Relaxed surfaces of AgGaSTe (Cc)

Miller indices refer to the conventional cell with roughly a = 8.5 Å, b = 8.5 Å, c = 7.0 Å, beta = 127.5°. A slab's termination, or an adsorbate's site, needn't be the most stable one. Unless it was free, the lattice is the bulk crystal's, which may come from another functional.

A (110) slab (6 Ag, 6 Ga, 6 S and 6 Te atoms), relaxed in r2SCAN+rVV10 with the first 10 atoms held:
24
Lattice="6.033 0 0 2.8392 6.2549 0 0 0 29.7585" pbc="T T F"
Te 4.395 3.433 11.815
Ag 2.583 1.468 12.571
Te 7.405 5.839 13.227
Ag 5.842 3.76 14.205
S 1.401 1.883 14.78
Ga 0.052 0.081 15.276
S 4.068 4.444 15.887
Ga 2.81 2.601 16.464
Te 4.412 0.687 17.187
Ag 5.44 4.976 17.943
Te 5.01 2.147 7.504
Ag 2.949 3.571 8.218
Ag 3.211 0.756 9.053
S 7.293 4.715 9.464
Ga 5.968 2.785 9.81
S 1.2 0.943 10.518
Ga 2.787 5.339 11.094
Te 7.428 3.091 18.603
Ag 5.732 1.128 19.635
S 4.161 5.457 20.089
Ga 2.872 3.567 20.697
Ga 6.026 5.968 21.242
S 4.086 1.754 21.432
Te 7.253 4.213 22.582

A (11-1) slab (6 Ag, 6 Ga, 6 S and 6 Te atoms), relaxed in r2SCAN+rVV10 with the first 10 atoms held:
24
Lattice="6.033 0 0 2.857 6.4158 0 0 0 29.0777" pbc="T T F"
Te 7.588 5.666 11.404
Ag 6.179 1.429 12.437
S 4.405 3.212 12.784
Ag 5.777 5.224 13.463
S 1.738 0.884 14.323
Ga 3.147 2.687 14.643
Te 7.759 4.743 15.399
Ga 0.389 0.315 16.103
Te 4.749 2.245 16.641
Ag 6.196 4.424 17.674
S 4.134 0.199 7.347
Ag 2.884 5.396 7.975
Ag 5.545 1.904 8.477
S 4.653 4.256 9.095
Ga 6.072 6.121 9.322
Te 1.719 1.744 10.116
Ga 3.226 3.739 10.859
S 4.397 6.193 18.029
Ag 3.124 1.588 18.781
S 1.889 3.785 19.407
Ga 3.145 5.707 19.922
Ga 6.047 3.432 20.562
Te 4.844 1.201 20.906
Te 4.823 5.236 21.833

A (20-1) slab (6 Ag, 6 Ga, 6 S and 6 Te atoms), relaxed in r2SCAN+rVV10 with the first 8 atoms held:
24
Lattice="7.0231 0 0 -1.8255 6.7817 0 0 0 25.3596" pbc="T T F"
Te 4.431 3.401 11.456
Ga -0.158 4.313 11.456
S -0.157 6.613 11.68
Ag 4.064 0.631 11.776
Ga 0.677 0.672 13.584
Te 0.925 3.259 13.584
S 5.48 0.073 13.808
Ag 3.505 4.333 13.904
Te 1.64 0.196 6.691
S 4.091 3.368 7.496
Ga 3.619 1.182 7.838
Ag -0.672 4.613 7.944
Ag 1.073 0.843 9.325
Ga 3.098 4.231 9.349
Te 5.315 0.015 9.376
S 0.921 3.507 9.582
Te 0.221 6.626 15.622
Ga 4.446 0.876 15.723
S 4.578 3.2 15.939
Ag 0.103 3.853 16.232
Ga 3.057 4.151 17.316
Ag 0.621 1.19 17.483
Te 3.464 6.641 17.98
S 1.331 3.358 18.366

A (221) slab (10 Ag, 10 Ga, 10 S and 10 Te atoms), relaxed in r2SCAN+rVV10 with the first 8 atoms held:
40
Lattice="6.033 0 0 -0.3722 16.1744 0 0 0 23.0396" pbc="T T F"
Te 4.359 9.128 11.4
Ga 2.757 11.174 11.355
S 4.015 13.103 11.422
Te 4.53 5.028 11.454
Ag 2.547 7.023 11.461
Ga 2.838 15.091 11.474
S 4.559 0.781 11.604
Ag 2.967 2.743 11.685
Te 4.487 13.566 6.737
Te 4.791 9.281 7.026
S 4.46 1.356 7.133
S 4.571 5.093 7.508
Ga 3.287 15.484 7.744
Ag 3.255 11.401 7.922
Ga 3.536 3.187 7.992
Ag 3.268 7.294 8.03
Ag 5.719 0.944 9.347
Ga -0.056 5.338 9.296
Ga -0.055 9.225 9.26
Ag 5.454 12.9 9.269
Te 1.321 15.161 9.347
Te 1.419 3.153 9.369
S 1.188 7.22 9.366
S 1.331 11.092 9.533
S 1.147 2.875 13.433
Te 1.308 10.968 13.533
Te 1.194 15.053 13.515
Ga 5.901 0.898 13.578
Ga -0.003 4.823 13.577
S 1.264 6.808 13.635
Ag 5.274 13.036 13.621
Ag 5.644 8.768 13.848
Ag 3.13 2.622 14.845
Ga 3.147 6.962 14.831
Ga 3.312 10.85 15.084
Ag 3.341 14.581 15.224
Te 4.468 4.96 15.67
S 3.98 8.79 15.793
Te 4.829 0.81 15.876
S 4.43 12.467 15.941
